Relaxed structures: Au(111) on KTaO3(110) (cubic perovskite structure)

The metal film is strained to fit the substrate, and the learned potential PET-MAD placed it. DFT then relaxed the substrate's upper half and the film's two nearest planes, with the rest of the film rigid.

The substrate's slab alone (15 K, 45 O and 15 Ta atoms), relaxed in r2SCAN+rVV10:
75
Lattice="-5.6299 0 0 0 -19.9048 0 0 0 29.2127" pbc="T T F"
O -1.664 -17.914 5.5
O -1.664 -13.933 5.5
O -1.664 -9.952 5.5
O -1.664 -5.971 5.5
O -1.664 -1.99 5.5
K -0.127 -15.924 6.349
K -0.127 -11.943 6.349
K -0.127 -7.962 6.349
K -0.127 -3.981 6.349
K -0.127 0 6.349
O -3.111 -15.923 6.815
O -3.111 -11.943 6.815
O -3.111 -7.962 6.815
O -3.111 -3.981 6.815
O -3.111 0 6.815
Ta -2.76 -17.915 6.911
Ta -2.76 -13.934 6.911
Ta -2.76 -9.953 6.911
Ta -2.76 -5.972 6.911
Ta -2.76 -1.991 6.911
O -4.484 -17.914 8.116
O -4.484 -13.933 8.116
O -4.484 -9.952 8.116
O -4.484 -5.971 8.116
O -4.484 -1.99 8.116
O -1.571 -17.914 8.311
O -1.571 -13.933 8.311
O -1.571 -9.952 8.311
O -1.571 -5.971 8.311
O -1.571 -1.99 8.311
Ta 0 -17.914 9.638
K -2.815 -15.924 9.638
O 0 -15.924 9.638
Ta 0 -13.933 9.638
K -2.815 -11.943 9.638
O 0 -11.943 9.638
Ta 0 -9.952 9.638
K -2.815 -7.962 9.638
O 0 -7.962 9.638
Ta 0 -5.971 9.638
K -2.815 -3.981 9.638
O 0 -3.981 9.638
Ta 0 -1.99 9.638
K -2.815 0 9.638
O 0 0 9.638
O -1.581 -17.913 10.955
O -1.576 -13.934 10.96
O -1.575 -9.953 10.961
O -1.575 -5.968 10.961
O -1.578 -1.988 10.958
O -4.479 -17.914 11.155
O -4.48 -13.934 11.157
O -4.483 -9.952 11.161
O -4.483 -5.97 11.16
O -4.48 -1.987 11.156
Ta -2.748 -17.911 12.373
Ta -2.752 -13.93 12.371
Ta -2.756 -9.949 12.367
Ta -2.756 -5.968 12.368
Ta -2.75 -1.986 12.372
O -3.104 -19.901 12.478
O -3.105 -15.923 12.476
O -3.107 -11.942 12.466
O -3.107 -7.959 12.465
O -3.107 -3.976 12.468
K -0.111 -15.916 12.872
K -0.116 -11.937 12.89
K -0.119 -7.96 12.91
K -0.114 -3.983 12.88
K -0.11 0 12.869
O -1.606 -17.91 13.746
O -1.63 -13.927 13.759
O -1.65 -9.951 13.767
O -1.648 -5.969 13.766
O -1.62 -1.992 13.754

The substrate's slab alone (15 K, 45 O and 15 Ta atoms), relaxed in r2SCAN+rVV10:
75
Lattice="-5.6299 0 0 0 -19.9048 0 0 0 29.2127" pbc="T T F"
O -1.664 -17.914 5.5
O -1.664 -13.933 5.5
O -1.664 -9.952 5.5
O -1.664 -5.971 5.5
O -1.664 -1.99 5.5
K -0.127 -15.924 6.349
K -0.127 -11.943 6.349
K -0.127 -7.962 6.349
K -0.127 -3.981 6.349
K -0.127 0 6.349
O -3.111 -15.923 6.815
O -3.111 -11.943 6.815
O -3.111 -7.962 6.815
O -3.111 -3.981 6.815
O -3.111 0 6.815
Ta -2.76 -17.915 6.911
Ta -2.76 -13.934 6.911
Ta -2.76 -9.953 6.911
Ta -2.76 -5.972 6.911
Ta -2.76 -1.991 6.911
O -4.484 -17.914 8.116
O -4.484 -13.933 8.116
O -4.484 -9.952 8.116
O -4.484 -5.971 8.116
O -4.484 -1.99 8.116
O -1.571 -17.914 8.311
O -1.571 -13.933 8.311
O -1.571 -9.952 8.311
O -1.571 -5.971 8.311
O -1.571 -1.99 8.311
Ta 0 -17.914 9.638
K -2.815 -15.924 9.638
O 0 -15.924 9.638
Ta 0 -13.933 9.638
K -2.815 -11.943 9.638
O 0 -11.943 9.638
Ta 0 -9.952 9.638
K -2.815 -7.962 9.638
O 0 -7.962 9.638
Ta 0 -5.971 9.638
K -2.815 -3.981 9.638
O 0 -3.981 9.638
Ta 0 -1.99 9.638
K -2.815 0 9.638
O 0 0 9.638
O -1.574 -17.914 10.961
O -1.574 -13.933 10.961
O -1.574 -9.952 10.961
O -1.574 -5.971 10.961
O -1.574 -1.99 10.961
O -4.489 -17.914 11.164
O -4.489 -13.933 11.164
O -4.489 -9.952 11.164
O -4.489 -5.971 11.164
O -4.489 -1.99 11.164
Ta -2.761 -17.914 12.362
Ta -2.761 -13.933 12.362
Ta -2.761 -9.952 12.362
Ta -2.761 -5.971 12.362
Ta -2.761 -1.99 12.362
O -3.111 -15.924 12.457
O -3.111 -11.943 12.457
O -3.111 -7.962 12.457
O -3.111 -3.981 12.457
O -3.111 0 12.457
K -0.128 -15.923 12.93
K -0.128 -11.942 12.93
K -0.128 -7.961 12.93
K -0.128 -3.981 12.93
K -0.128 0.001 12.93
O -1.669 -17.914 13.775
O -1.669 -13.933 13.775
O -1.669 -9.952 13.775
O -1.669 -5.971 13.775
O -1.669 -1.99 13.775

The strained film alone (64 Au atoms), relaxed in r2SCAN+rVV10:
64
Lattice="-5.6299 0 0 0 -19.9048 0 0 0 29.2127" pbc="T T F"
Au -3.413 -17.827 15.841
Au -0.598 -17.827 15.841
Au -4.821 -15.339 15.841
Au -2.006 -15.339 15.841
Au -3.413 -12.851 15.841
Au -0.598 -12.851 15.841
Au -4.821 -10.363 15.841
Au -2.006 -10.363 15.841
Au -3.413 -7.875 15.841
Au -0.598 -7.875 15.841
Au -4.821 -5.386 15.841
Au -2.006 -5.386 15.841
Au -3.413 -2.898 15.841
Au -0.598 -2.898 15.841
Au -4.821 -0.41 15.841
Au -2.006 -0.41 15.841
Au -4.822 -18.662 18.328
Au -2.007 -18.662 18.328
Au -3.415 -16.174 18.328
Au -0.6 -16.174 18.328
Au -4.822 -13.686 18.328
Au -2.007 -13.686 18.328
Au -3.415 -11.197 18.328
Au -0.6 -11.197 18.328
Au -4.822 -8.709 18.328
Au -2.007 -8.709 18.328
Au -3.415 -6.221 18.328
Au -0.6 -6.221 18.328
Au -4.822 -3.733 18.328
Au -2.007 -3.733 18.328
Au -3.415 -1.245 18.328
Au -0.6 -1.245 18.328
Au -3.415 -19.497 20.745
Au -0.6 -19.497 20.745
Au -4.823 -17.009 20.745
Au -2.008 -17.009 20.745
Au -3.415 -14.521 20.745
Au -0.6 -14.521 20.745
Au -4.823 -12.032 20.745
Au -2.008 -12.032 20.745
Au -3.415 -9.544 20.745
Au -0.6 -9.544 20.745
Au -4.823 -7.056 20.745
Au -2.008 -7.056 20.745
Au -3.415 -4.568 20.745
Au -0.6 -4.568 20.745
Au -4.823 -2.08 20.745
Au -2.008 -2.08 20.745
Au -3.415 -17.838 23.112
Au -0.6 -17.838 23.112
Au -4.823 -15.35 23.112
Au -2.008 -15.35 23.112
Au -3.415 -12.862 23.112
Au -0.6 -12.862 23.112
Au -4.823 -10.374 23.112
Au -2.008 -10.374 23.112
Au -3.415 -7.886 23.112
Au -0.6 -7.886 23.112
Au -4.823 -5.397 23.112
Au -2.008 -5.397 23.112
Au -3.415 -2.909 23.112
Au -0.6 -2.909 23.112
Au -4.823 -0.421 23.112
Au -2.008 -0.421 23.112
